Relaxed structures from a DFT study of O at the Σ5 (310)[001] symmetric tilt grain boundary in fcc Al

They can include metastable forms and reference structures, such as a clean host or a free molecule. Learned potentials proposed many of the starting structures, and made any amorphous part.

A periodic cell (Al176O), relaxed in r2SCAN with the first 24 atoms held:
177
Lattice="7.9893 6.3161 0 -7.9893 6.3161 0 0 0 28.652" pbc="T T T"
Al -0.998 0.87 0
Al -2.996 2.927 0
Al 0.999 2.927 0
Al -4.993 7.186 0
Al -0.999 7.186 0
Al 2.996 7.186 0
Al -2.996 9.243 0
Al 0.999 9.243 0
Al -2.996 5.407 1.286
Al 0.999 5.407 1.286
Al 4.993 5.407 1.286
Al 0.999 11.723 1.286
Al -0.998 3.461 1.794
Al 2.996 3.46 1.794
Al -0.999 9.777 1.794
Al 2.996 9.777 1.794
Al -0.998 3.461 26.858
Al 2.996 3.46 26.858
Al -0.999 9.777 26.858
Al 2.996 9.777 26.858
Al -2.996 5.407 27.366
Al 0.999 5.407 27.366
Al 4.993 5.407 27.366
Al 0.999 11.723 27.366
Al 1.001 1.573 2.376
Al -2.998 7.888 2.372
Al 1 7.888 2.373
Al 4.998 7.888 2.372
Al -4.992 6.029 3.034
Al -0.997 6.026 3.034
Al 2.999 6.028 3.032
Al 6.994 6.03 3.033
Al -2.99 4.1 3.717
Al 1.003 4.098 3.718
Al 4.997 4.1 3.717
Al 1.003 10.416 3.717
Al -0.994 2.214 4.295
Al -4.988 8.532 4.294
Al -0.998 8.533 4.29
Al 3.003 8.533 4.292
Al -6.983 6.646 4.939
Al -2.993 6.642 4.936
Al 1.006 6.644 4.937
Al 5.002 6.644 4.937
Al -0.991 4.748 5.569
Al -4.986 4.751 5.567
Al 3.008 4.754 5.569
Al -0.99 11.07 5.564
Al -2.988 2.849 6.205
Al 1.008 2.852 6.208
Al -2.991 9.168 6.205
Al 1.008 9.17 6.201
Al -0.984 0.953 6.832
Al -4.981 7.272 6.828
Al -0.988 7.269 6.821
Al 3.012 7.268 6.83
Al -2.992 5.376 7.46
Al 1.009 5.377 7.473
Al 5.005 5.376 7.47
Al 1.011 11.695 7.471
Al -0.985 3.48 8.092
Al 3.009 3.479 8.095
Al -0.982 9.804 8.085
Al 3.009 9.792 8.092
Al 1.013 1.579 8.734
Al -2.986 7.903 8.717
Al 1.016 7.898 8.717
Al 5.011 7.898 8.739
Al -0.998 6.01 9.34
Al -4.976 5.995 9.351
Al 3.02 6.005 9.355
Al 7.008 6.007 9.368
Al -2.99 4.115 9.997
Al 1.018 4.118 10.006
Al 5.015 4.121 10.007
Al 1.02 10.435 10.005
Al -0.966 2.253 10.599
Al -4.964 8.533 10.571
Al 3.012 8.543 10.588
Al -0.985 8.567 10.559
Al 1.014 6.648 11.227
Al -6.958 6.607 11.269
Al -2.982 6.622 11.26
Al 5.016 6.633 11.284
Al 3.061 4.746 11.922
Al -1.026 4.8 11.892
Al -0.975 11.082 11.939
Al -4.975 4.751 11.951
Al 1.077 2.848 12.493
Al -2.995 2.861 12.505
Al -2.958 9.176 12.504
Al 1.019 9.203 12.507
Al -0.964 0.917 13.036
Al -4.969 7.235 13.035
Al 2.969 7.197 13.046
Al -0.977 7.3 13
O 0.058 4.226 13.341
Al 3.067 3.372 14.329
Al -3.05 5.44 14.314
Al 5.034 5.447 14.331
Al -0.975 9.707 14.331
Al 3.008 9.67 14.333
Al 1.028 11.742 14.335
Al -1.144 3.313 14.424
Al 1.059 5.462 14.435
Al -0.982 0.875 15.628
Al -4.98 7.206 15.62
Al -0.966 7.17 15.587
Al 3.032 7.204 15.635
Al -2.974 9.141 16.142
Al 1.012 9.139 16.135
Al -3.033 2.797 16.222
Al 1.011 2.817 16.171
Al -4.986 4.722 16.712
Al -0.984 4.707 16.744
Al 3.014 4.72 16.72
Al -0.985 11.029 16.724
Al -6.977 6.576 17.384
Al -2.973 6.58 17.36
Al 1.02 6.582 17.389
Al 5.01 6.564 17.404
Al -0.993 2.184 18.086
Al -4.976 8.512 18.062
Al -0.983 8.503 18.055
Al 2.993 8.509 18.088
Al 5.007 4.076 18.648
Al 1.009 10.395 18.643
Al -2.991 4.088 18.656
Al 1.018 4.083 18.651
Al -4.978 5.967 19.281
Al -0.988 5.97 19.293
Al 3.008 5.968 19.293
Al 7.001 5.964 19.295
Al 1.014 1.548 19.921
Al -2.983 7.862 19.915
Al 1.002 7.863 19.924
Al 5.001 7.863 19.927
Al -0.99 3.452 20.56
Al 3.007 3.453 20.557
Al -0.991 9.764 20.555
Al 3.002 9.768 20.561
Al 5.002 5.349 21.182
Al -2.989 5.354 21.182
Al 1.007 5.352 21.182
Al 1.009 11.666 21.179
Al -0.996 0.93 21.828
Al -4.987 7.247 21.823
Al -0.994 7.247 21.825
Al 2.999 7.248 21.825
Al -2.994 2.83 22.447
Al 1.004 2.832 22.447
Al -2.989 9.144 22.446
Al 1.003 9.146 22.449
Al -4.989 4.734 23.084
Al -0.995 4.734 23.085
Al 3.001 4.73 23.083
Al -0.996 11.048 23.084
Al -6.984 6.629 23.712
Al -2.993 6.63 23.717
Al 1.003 6.628 23.714
Al 4.997 6.63 23.716
Al -0.996 2.204 24.361
Al -4.987 8.517 24.359
Al -0.996 8.518 24.362
Al 2.998 8.517 24.363
Al -2.992 4.084 24.936
Al 1.005 4.086 24.933
Al 4.997 4.086 24.936
Al 1.003 10.404 24.936
Al -4.991 6.021 25.616
Al -0.997 6.021 25.617
Al 2.998 6.018 25.617
Al 6.993 6.021 25.617
Al 1.003 1.568 26.275
Al -2.999 7.884 26.282
Al 1.001 7.883 26.279
Al 4.992 7.884 26.281

A periodic cell (Al176O), relaxed in r2SCAN with the first 24 atoms held:
177
Lattice="7.9893 6.3161 0 -7.9893 6.3161 0 0 0 28.652" pbc="T T T"
Al -0.998 0.87 0
Al -2.996 2.927 0
Al 0.999 2.927 0
Al -4.993 7.186 0
Al -0.999 7.186 0
Al 2.996 7.186 0
Al -2.996 9.243 0
Al 0.999 9.243 0
Al -2.996 5.407 1.286
Al 0.999 5.407 1.286
Al 4.993 5.407 1.286
Al 0.999 11.723 1.286
Al -0.998 3.461 1.794
Al 2.996 3.46 1.794
Al -0.999 9.777 1.794
Al 2.996 9.777 1.794
Al -0.998 3.461 26.858
Al 2.996 3.46 26.858
Al -0.999 9.777 26.858
Al 2.996 9.777 26.858
Al -2.996 5.407 27.366
Al 0.999 5.407 27.366
Al 4.993 5.407 27.366
Al 0.999 11.723 27.366
Al 1.002 1.57 2.376
Al -2.992 7.884 2.376
Al 1.005 7.887 2.373
Al 4.998 7.885 2.376
Al -4.99 6.024 3.036
Al -0.994 6.022 3.036
Al 3 6.024 3.035
Al 6.995 6.022 3.038
Al -2.989 4.09 3.722
Al 1.006 4.09 3.719
Al 5.002 4.092 3.718
Al 1.008 10.41 3.718
Al -0.99 2.207 4.295
Al -4.986 8.52 4.294
Al -0.988 8.524 4.291
Al 3.006 8.525 4.293
Al -6.981 6.635 4.94
Al -2.986 6.631 4.944
Al 1.011 6.634 4.939
Al 5.007 6.635 4.941
Al -4.979 4.741 5.573
Al -0.985 4.737 5.575
Al 3.01 4.738 5.569
Al -0.979 11.058 5.57
Al -2.982 2.837 6.211
Al 1.01 2.834 6.214
Al -2.982 9.151 6.208
Al 1.015 9.155 6.204
Al -0.974 0.937 6.836
Al -4.975 7.248 6.837
Al -0.976 7.254 6.823
Al 3.017 7.255 6.826
Al -2.977 5.354 7.479
Al 1.019 5.357 7.465
Al 5.016 5.359 7.467
Al 1.024 11.678 7.479
Al -0.974 3.458 8.101
Al 3.022 3.453 8.097
Al -0.97 9.779 8.089
Al 3.02 9.781 8.102
Al 1.035 1.55 8.75
Al -2.965 7.878 8.732
Al 1.025 7.882 8.711
Al 5.015 7.879 8.734
Al -0.968 5.985 9.346
Al 3.03 5.976 9.34
Al -4.951 5.973 9.404
Al 7.013 5.977 9.362
Al -2.965 4.101 10.026
Al 1.032 4.088 9.996
Al 5.024 4.094 10.006
Al 1.013 10.403 9.998
Al -0.973 2.204 10.588
Al -4.959 8.513 10.613
Al -0.965 8.528 10.574
Al 3.015 8.511 10.581
Al 1.047 6.593 11.215
Al -6.978 6.591 11.278
Al -2.917 6.628 11.296
Al 5.018 6.594 11.27
Al -0.939 4.739 11.907
Al 3.025 4.732 11.909
Al -0.976 11.057 11.942
Al -5.007 4.686 11.958
Al -2.986 2.78 12.515
Al 0.985 2.912 12.529
Al 1.016 9.148 12.493
Al -2.964 9.192 12.522
O -3.877 5.968 12.814
Al -0.976 0.909 13.043
Al -0.857 7.209 13.033
Al 2.991 7.16 13.036
Al -5.142 7.314 13.098
Al -1.02 3.421 14.318
Al 3.017 3.421 14.325
Al 2.975 9.612 14.335
Al -0.962 9.701 14.324
Al -2.988 5.414 14.445
Al 5.028 5.436 14.38
Al 1.004 11.766 14.384
Al 1.015 5.438 14.475
Al -0.992 0.929 15.62
Al -1.039 7.223 15.604
Al 3.017 7.213 15.628
Al -5.032 7.281 15.678
Al -2.994 2.852 16.144
Al 0.983 2.879 16.141
Al -2.99 9.182 16.136
Al 0.99 9.156 16.152
Al 3 4.74 16.731
Al -5 4.755 16.669
Al -1.004 4.75 16.731
Al -0.995 11.064 16.71
Al -7.001 6.606 17.388
Al -3.005 6.617 17.381
Al 0.992 6.613 17.37
Al 5 6.605 17.382
Al -0.998 2.223 18.065
Al -1.006 8.535 18.059
Al 2.991 8.545 18.058
Al -4.995 8.552 18.077
Al -3.003 4.115 18.633
Al 0.998 4.113 18.646
Al 4.998 4.107 18.642
Al 0.997 10.423 18.636
Al -4.998 5.996 19.277
Al -1.002 5.995 19.286
Al 2.992 5.997 19.281
Al 6.987 5.992 19.287
Al 0.997 1.574 19.916
Al -2.996 7.889 19.917
Al 0.998 7.887 19.914
Al 4.992 7.89 19.914
Al -1.001 3.475 20.553
Al 2.994 3.479 20.56
Al -1 9.788 20.551
Al 2.993 9.794 20.551
Al -2.998 5.372 21.174
Al 0.996 5.374 21.176
Al 4.993 5.373 21.177
Al 0.995 11.687 21.175
Al -1.003 0.95 21.823
Al -4.996 7.264 21.818
Al -1.003 7.266 21.82
Al 2.989 7.264 21.818
Al -2.999 2.848 22.443
Al 0.993 2.847 22.446
Al -2.998 9.163 22.445
Al 0.994 9.163 22.443
Al -4.998 4.745 23.08
Al -1.002 4.747 23.081
Al 2.992 4.748 23.081
Al -1 11.062 23.079
Al -6.992 6.642 23.709
Al -2.997 6.641 23.71
Al 0.997 6.64 23.711
Al 4.994 6.641 23.71
Al -1 2.211 24.359
Al -4.995 8.528 24.358
Al -1 8.528 24.36
Al 2.993 8.528 24.357
Al -2.996 4.094 24.933
Al 0.996 4.094 24.933
Al 4.994 4.094 24.933
Al 0.998 10.41 24.935
Al -4.995 6.026 25.616
Al -1 6.025 25.616
Al 2.995 6.026 25.616
Al 6.99 6.023 25.613
Al 0.995 1.571 26.277
Al -2.997 7.887 26.278
Al 0.994 7.888 26.278
Al 4.993 7.888 26.276

A periodic cell (Al176O), relaxed in r2SCAN with the first 24 atoms held:
177
Lattice="7.9893 6.3161 0 -7.9893 6.3161 0 0 0 28.652" pbc="T T T"
Al -0.998 0.87 0
Al -2.996 2.927 0
Al 0.999 2.927 0
Al -4.993 7.186 0
Al -0.999 7.186 0
Al 2.996 7.186 0
Al -2.996 9.243 0
Al 0.999 9.243 0
Al -2.996 5.407 1.286
Al 0.999 5.407 1.286
Al 4.993 5.407 1.286
Al 0.999 11.723 1.286
Al -0.998 3.461 1.794
Al 2.996 3.46 1.794
Al -0.999 9.777 1.794
Al 2.996 9.777 1.794
Al -0.998 3.461 26.858
Al 2.996 3.46 26.858
Al -0.999 9.777 26.858
Al 2.996 9.777 26.858
Al -2.996 5.407 27.366
Al 0.999 5.407 27.366
Al 4.993 5.407 27.366
Al 0.999 11.723 27.366
Al 1.002 1.57 2.372
Al -2.993 7.887 2.373
Al 1 7.888 2.374
Al 4.994 7.888 2.373
Al -4.992 6.022 3.033
Al -0.997 6.023 3.032
Al 2.997 6.024 3.031
Al 6.992 6.024 3.032
Al -2.994 4.088 3.713
Al 1.002 4.092 3.712
Al 4.999 4.09 3.712
Al 1.004 10.408 3.716
Al -0.996 2.208 4.286
Al -4.987 8.523 4.289
Al -0.993 8.524 4.289
Al 3.001 8.523 4.293
Al -6.985 6.635 4.934
Al -2.99 6.633 4.934
Al 1.003 6.635 4.936
Al 4.999 6.635 4.932
Al -4.983 4.738 5.566
Al -0.992 4.739 5.559
Al 3.003 4.74 5.56
Al -0.99 11.052 5.561
Al -2.99 2.836 6.2
Al 1.008 2.839 6.195
Al -2.987 9.151 6.201
Al 1.01 9.151 6.201
Al -0.99 0.939 6.814
Al -4.977 7.252 6.823
Al -0.983 7.253 6.823
Al 3.006 7.254 6.824
Al -2.984 5.361 7.464
Al 1.011 5.361 7.464
Al 5.001 5.358 7.46
Al 1.012 11.671 7.46
Al -0.986 3.466 8.079
Al 3.008 3.462 8.088
Al -0.983 9.772 8.084
Al 3.012 9.774 8.092
Al 1.016 1.564 8.705
Al -2.979 7.876 8.727
Al 1.016 7.874 8.729
Al 4.997 7.876 8.721
Al 6.998 5.979 9.318
Al -4.964 5.975 9.353
Al -0.981 5.981 9.352
Al 3.012 5.983 9.357
Al -2.983 4.096 10.004
Al 1.02 4.102 9.997
Al 5.002 4.09 9.994
Al 1.028 10.397 9.993
Al -0.98 2.215 10.541
Al -4.966 8.529 10.566
Al -0.979 8.515 10.58
Al 3.012 8.524 10.594
Al -6.952 6.597 11.181
Al -2.974 6.591 11.271
Al 1.021 6.602 11.271
Al 5.013 6.587 11.262
Al -0.992 11.027 11.842
Al -0.983 4.746 11.927
Al 3.02 4.733 11.936
Al -4.971 4.732 11.952
Al -2.946 2.814 12.492
Al 1.021 2.865 12.464
Al -2.987 9.15 12.508
Al 1.016 9.187 12.548
Al -0.961 0.916 12.937
Al -4.95 7.218 13.018
Al -0.968 7.23 13.033
Al 3.007 7.201 13.034
O -0.044 0.224 14.321
Al 2.967 3.347 14.321
Al -0.962 3.403 14.32
Al -6.718 5.317 14.329
Al -2.95 5.421 14.341
Al 3.112 9.625 14.322
Al -1.022 9.716 14.322
Al 4.872 5.384 14.418
Al 1.018 5.456 14.403
Al -4.958 7.228 15.633
Al -0.984 7.246 15.621
Al 2.996 7.231 15.633
Al -0.956 0.929 15.704
Al -2.999 9.162 16.147
Al 1.006 9.205 16.101
Al -2.95 2.826 16.159
Al 1.018 2.874 16.185
Al -4.976 4.739 16.697
Al 3.01 4.744 16.715
Al -0.986 4.754 16.717
Al -1.005 11.036 16.8
Al -2.983 6.598 17.381
Al 1.009 6.612 17.378
Al 5.008 6.6 17.385
Al -6.959 6.608 17.467
Al -0.986 2.224 18.105
Al -4.973 8.542 18.083
Al -0.987 8.526 18.069
Al 3.005 8.538 18.062
Al -2.987 4.105 18.647
Al 1.011 4.11 18.657
Al 4.995 4.101 18.66
Al 1.023 10.41 18.656
Al -4.972 5.985 19.297
Al -0.988 5.984 19.295
Al 3.006 5.989 19.289
Al 6.99 5.989 19.326
Al 1.01 1.571 19.943
Al -2.982 7.881 19.922
Al 1.014 7.878 19.921
Al 4.993 7.884 19.93
Al -0.99 3.471 20.573
Al 3 3.471 20.563
Al -0.99 9.78 20.567
Al 3.008 9.783 20.561
Al -2.986 5.365 21.188
Al 1.008 5.367 21.186
Al 4.997 5.365 21.189
Al 1.01 11.679 21.192
Al -0.995 0.945 21.835
Al -4.985 7.259 21.828
Al -0.993 7.256 21.828
Al 3.002 7.258 21.828
Al -2.992 9.156 22.45
Al -2.991 2.841 22.451
Al 1.004 2.844 22.458
Al 1.007 9.155 22.453
Al -4.988 4.743 23.087
Al -0.996 4.743 23.092
Al 2.998 4.744 23.09
Al -0.995 11.057 23.09
Al -6.986 6.637 23.717
Al -2.991 6.637 23.718
Al 1.003 6.635 23.716
Al 4.995 6.637 23.72
Al -0.997 2.209 24.366
Al -4.991 8.525 24.365
Al -0.996 8.524 24.363
Al 3 8.525 24.362
Al -2.995 4.09 24.939
Al 1.003 4.092 24.94
Al 4.997 4.092 24.94
Al 1.003 10.409 24.938
Al -4.99 6.024 25.62
Al -0.997 6.024 25.62
Al 2.997 6.023 25.62
Al 6.992 6.024 25.621
Al 1.002 1.571 26.283
Al -2.997 7.884 26.28
Al 1 7.888 26.279
Al 4.992 7.886 26.281

A periodic cell (Al176O), relaxed in r2SCAN with the first 24 atoms held:
177
Lattice="7.9893 6.3161 0 -7.9893 6.3161 0 0 0 28.652" pbc="T T T"
Al -0.998 0.87 0
Al -2.996 2.927 0
Al 0.999 2.927 0
Al -4.993 7.186 0
Al -0.999 7.186 0
Al 2.996 7.186 0
Al -2.996 9.243 0
Al 0.999 9.243 0
Al -2.996 5.407 1.286
Al 0.999 5.407 1.286
Al 4.993 5.407 1.286
Al 0.999 11.723 1.286
Al -0.998 3.461 1.794
Al 2.996 3.46 1.794
Al -0.999 9.777 1.794
Al 2.996 9.777 1.794
Al -0.998 3.461 26.858
Al 2.996 3.46 26.858
Al -0.999 9.777 26.858
Al 2.996 9.777 26.858
Al -2.996 5.407 27.366
Al 0.999 5.407 27.366
Al 4.993 5.407 27.366
Al 0.999 11.723 27.366
Al 0.997 1.569 2.373
Al -2.995 7.882 2.371
Al 1 7.885 2.37
Al 4.997 7.883 2.373
Al -4.996 6.015 3.037
Al -1.001 6.018 3.034
Al 2.998 6.019 3.031
Al 6.99 6.018 3.037
Al -2.996 4.082 3.716
Al 1.001 4.081 3.715
Al 4.994 4.084 3.714
Al 0.998 10.402 3.714
Al -1 2.198 4.29
Al -4.994 8.513 4.291
Al -0.997 8.516 4.288
Al 2.998 8.516 4.289
Al -6.99 6.624 4.939
Al -2.994 6.623 4.937
Al 1.001 6.622 4.932
Al 4.996 6.625 4.936
Al -4.991 4.724 5.566
Al -0.997 4.726 5.567
Al 2.999 4.726 5.564
Al -0.995 11.041 5.566
Al -2.989 2.82 6.205
Al 1.001 2.819 6.207
Al -2.989 9.141 6.194
Al 1 9.138 6.203
Al -0.99 0.919 6.83
Al -4.988 7.237 6.823
Al -0.992 7.238 6.814
Al 3.004 7.236 6.82
Al -2.989 5.341 7.463
Al 1.005 5.335 7.459
Al 4.998 5.342 7.463
Al 1 11.652 7.464
Al -0.988 3.438 8.095
Al 3.014 3.446 8.08
Al -0.992 9.756 8.085
Al 2.997 9.753 8.088
Al 1.006 1.534 8.739
Al -2.984 7.862 8.704
Al 1 7.852 8.718
Al 5 7.856 8.724
Al -5.001 5.962 9.344
Al -0.979 5.959 9.334
Al 2.998 5.959 9.342
Al 6.982 5.954 9.343
Al -2.992 4.069 9.992
Al 1.005 4.082 10.014
Al 5.006 4.067 9.995
Al 0.992 10.371 10.006
Al -1.007 2.186 10.603
Al -4.96 8.505 10.574
Al -0.979 8.494 10.584
Al 2.986 8.487 10.582
Al -2.959 6.582 11.199
Al 4.977 6.577 11.243
Al -7.059 6.502 11.274
Al 0.998 6.581 11.27
Al -4.984 4.663 11.9
Al -1.033 4.727 11.912
Al 3.021 4.721 11.924
Al -1.017 11.017 11.937
O -6.012 7.843 12.039
Al -3.01 2.81 12.503
Al -2.952 9.112 12.505
Al 1.006 9.12 12.537
Al 0.978 2.995 12.622
Al -1.084 0.868 13.046
Al -4.732 7.032 13.139
Al -0.998 7.165 13.061
Al 2.987 7.163 13.054
Al -1.027 3.39 14.322
Al -0.989 9.701 14.33
Al 3.043 9.703 14.327
Al 3.103 3.452 14.359
Al 1.012 5.461 14.521
Al 5.035 5.482 14.478
Al 1.027 11.733 14.454
Al -2.934 5.432 14.683
Al -0.955 0.95 15.629
Al -0.954 7.276 15.649
Al 3.026 7.266 15.636
Al -4.992 7.289 15.653
Al 1.02 2.895 16.097
Al 1.029 9.199 16.141
Al -2.976 2.861 16.177
Al -2.955 9.194 16.186
Al -4.974 4.769 16.732
Al -0.963 4.764 16.733
Al 3.013 4.768 16.74
Al -0.968 11.085 16.718
Al -6.97 6.637 17.391
Al -2.971 6.633 17.395
Al 1.028 6.634 17.395
Al 5.02 6.619 17.378
Al -0.971 2.244 18.067
Al -4.98 8.566 18.075
Al -0.971 8.559 18.081
Al 3.015 8.558 18.073
Al 1.02 4.121 18.648
Al 1.016 10.441 18.649
Al -2.973 4.124 18.658
Al 5.015 4.127 18.656
Al -4.974 6.013 19.289
Al -0.98 6.01 19.287
Al 3.018 6.011 19.296
Al 7.007 6.01 19.286
Al 1.02 1.587 19.923
Al -2.977 7.905 19.925
Al 1.017 7.902 19.929
Al 5.017 7.9 19.92
Al -0.981 3.488 20.559
Al 3.012 3.49 20.566
Al -0.982 9.805 20.564
Al 3.014 9.803 20.564
Al -2.978 5.387 21.185
Al 1.014 5.385 21.182
Al 5.01 5.387 21.187
Al 1.014 11.703 21.18
Al -0.987 0.96 21.825
Al -4.981 7.276 21.826
Al -0.987 7.277 21.827
Al 3.008 7.275 21.827
Al -2.984 2.854 22.446
Al 1.009 2.856 22.451
Al -2.985 9.172 22.452
Al 1.008 9.172 22.451
Al -4.984 4.757 23.085
Al -0.991 4.755 23.084
Al 3.005 4.755 23.087
Al -0.99 11.072 23.086
Al -6.982 6.647 23.715
Al -2.986 6.648 23.715
Al 1.008 6.648 23.715
Al 5.002 6.648 23.715
Al -0.993 2.217 24.359
Al -4.986 8.534 24.361
Al -0.992 8.533 24.361
Al 3.004 8.532 24.361
Al -2.989 4.099 24.936
Al 1.004 4.099 24.936
Al 5.001 4.098 24.936
Al 1.005 10.415 24.938
Al -4.989 6.029 25.619
Al -0.995 6.028 25.619
Al 3.001 6.026 25.618
Al 6.993 6.029 25.619
Al 0.999 1.573 26.277
Al -2.993 7.889 26.279
Al 1.001 7.889 26.278
Al 4.996 7.888 26.278

A periodic cell (Al176O), relaxed in r2SCAN with the first 24 atoms held:
177
Lattice="7.9893 6.3161 0 -7.9893 6.3161 0 0 0 28.652" pbc="T T T"
Al -0.998 0.87 0
Al -2.996 2.927 0
Al 0.999 2.927 0
Al -4.993 7.186 0
Al -0.999 7.186 0
Al 2.996 7.186 0
Al -2.996 9.243 0
Al 0.999 9.243 0
Al -2.996 5.407 1.286
Al 0.999 5.407 1.286
Al 4.993 5.407 1.286
Al 0.999 11.723 1.286
Al -0.998 3.461 1.794
Al 2.996 3.46 1.794
Al -0.999 9.777 1.794
Al 2.996 9.777 1.794
Al -0.998 3.461 26.858
Al 2.996 3.46 26.858
Al -0.999 9.777 26.858
Al 2.996 9.777 26.858
Al -2.996 5.407 27.366
Al 0.999 5.407 27.366
Al 4.993 5.407 27.366
Al 0.999 11.723 27.366
Al 0.999 1.567 2.374
Al -2.994 7.885 2.371
Al 0.998 7.886 2.371
Al 4.995 7.885 2.374
Al -4.992 6.023 3.035
Al -1 6.02 3.029
Al 2.998 6.02 3.034
Al 6.992 6.02 3.034
Al -2.993 4.092 3.713
Al 1.003 4.089 3.718
Al 5 4.091 3.716
Al 1.001 10.407 3.716
Al -0.997 2.204 4.291
Al -4.991 8.522 4.292
Al -0.998 8.524 4.29
Al 2.999 8.522 4.289
Al -6.986 6.63 4.94
Al -2.991 6.632 4.936
Al 1.003 6.633 4.933
Al 4.997 6.627 4.943
Al -4.988 4.736 5.567
Al -0.998 4.739 5.558
Al 3.002 4.732 5.571
Al -0.994 11.051 5.571
Al -2.996 2.829 6.198
Al 1 2.83 6.199
Al -2.992 9.148 6.204
Al 1.004 9.152 6.201
Al -0.989 0.932 6.836
Al -4.984 7.245 6.825
Al 3.007 7.245 6.827
Al -0.993 7.254 6.814
Al -2.99 5.35 7.456
Al 0.998 5.363 7.454
Al 5.003 5.357 7.477
Al 1.007 11.674 7.472
Al 3.006 3.45 8.094
Al -1.005 3.453 8.077
Al -0.988 9.775 8.094
Al 3.006 9.771 8.086
Al 1.012 1.557 8.73
Al -2.974 7.865 8.716
Al 1.005 7.886 8.717
Al 5.011 7.872 8.723
Al -0.996 5.989 9.345
Al -4.976 5.957 9.355
Al 3.008 5.99 9.357
Al 7.007 5.982 9.365
Al 0.939 4.137 9.94
Al -2.985 4.08 10.005
Al 5.03 4.086 10.025
Al 1.011 10.413 10.014
Al -0.995 2.21 10.604
Al -4.92 8.448 10.576
Al -0.97 8.515 10.59
Al 3.006 8.532 10.582
O 1.998 3.488 11.334
Al -6.969 6.574 11.315
Al -2.962 6.568 11.274
Al 1.023 6.625 11.257
Al 5.019 6.619 11.253
Al -4.974 4.706 11.935
Al -1.003 4.713 11.94
Al -0.976 11.043 11.947
Al 3.146 4.783 12.055
Al -2.993 2.843 12.529
Al -2.938 9.121 12.516
Al 1.019 9.153 12.536
Al 0.992 2.732 12.724
Al -0.968 7.187 13.047
Al 3.014 7.235 13.049
Al -1.035 0.868 13.065
Al -4.944 7.152 13.076
Al -1.023 3.397 14.349
Al -0.988 9.696 14.332
Al 3.021 9.707 14.341
Al 3.084 3.351 14.388
Al 1.054 5.386 14.368
Al -2.974 5.451 14.434
Al 1.003 11.74 14.401
Al 5.027 5.464 14.512
Al -0.969 0.922 15.642
Al -0.958 7.223 15.627
Al 2.994 7.228 15.63
Al -4.971 7.215 15.655
Al 1.013 2.855 16.137
Al 1.013 9.171 16.148
Al -2.988 2.838 16.161
Al -2.959 9.153 16.172
Al -4.974 4.733 16.736
Al -0.977 4.742 16.728
Al 3.008 4.741 16.734
Al -0.977 11.059 16.724
Al -6.975 6.604 17.392
Al -2.968 6.599 17.389
Al 1.017 6.604 17.397
Al 5.007 6.603 17.384
Al -0.986 2.219 18.07
Al -4.977 8.535 18.078
Al -0.978 8.533 18.074
Al 3.009 8.531 18.073
Al -2.977 4.101 18.649
Al 1.015 4.1 18.648
Al 5.012 4.101 18.651
Al 1.013 10.416 18.651
Al -4.977 5.986 19.293
Al -0.984 5.987 19.295
Al 3.01 5.99 19.296
Al 7.001 5.988 19.287
Al 1.012 1.566 19.925
Al -2.978 7.884 19.924
Al 1.014 7.881 19.926
Al 5.009 7.882 19.923
Al -0.987 3.468 20.56
Al 3.009 3.47 20.561
Al -0.985 9.786 20.562
Al 3.009 9.782 20.561
Al -2.983 5.368 21.182
Al 1.01 5.369 21.184
Al 5.007 5.368 21.185
Al 1.011 11.684 21.183
Al -0.99 0.944 21.827
Al -4.985 7.261 21.827
Al -0.992 7.261 21.828
Al 3.004 7.26 21.828
Al -2.988 2.84 22.449
Al 1.006 2.842 22.448
Al -2.987 9.158 22.448
Al 1.006 9.158 22.45
Al -4.988 4.744 23.086
Al -0.993 4.743 23.085
Al 3.003 4.745 23.087
Al -0.994 11.059 23.086
Al -6.984 6.639 23.717
Al -2.989 6.639 23.715
Al 1.005 6.639 23.716
Al 5.001 6.637 23.716
Al -0.995 2.208 24.36
Al -4.987 8.525 24.361
Al -0.995 8.524 24.362
Al 3.001 8.523 24.362
Al -2.99 4.092 24.935
Al 1.002 4.093 24.937
Al 4.999 4.092 24.937
Al 1.003 10.408 24.937
Al -4.991 6.026 25.618
Al -0.996 6.026 25.622
Al 3 6.026 25.619
Al 6.992 6.026 25.621
Al 1 1.569 26.277
Al -2.994 7.885 26.281
Al 0.999 7.887 26.281
Al 4.998 7.886 26.28
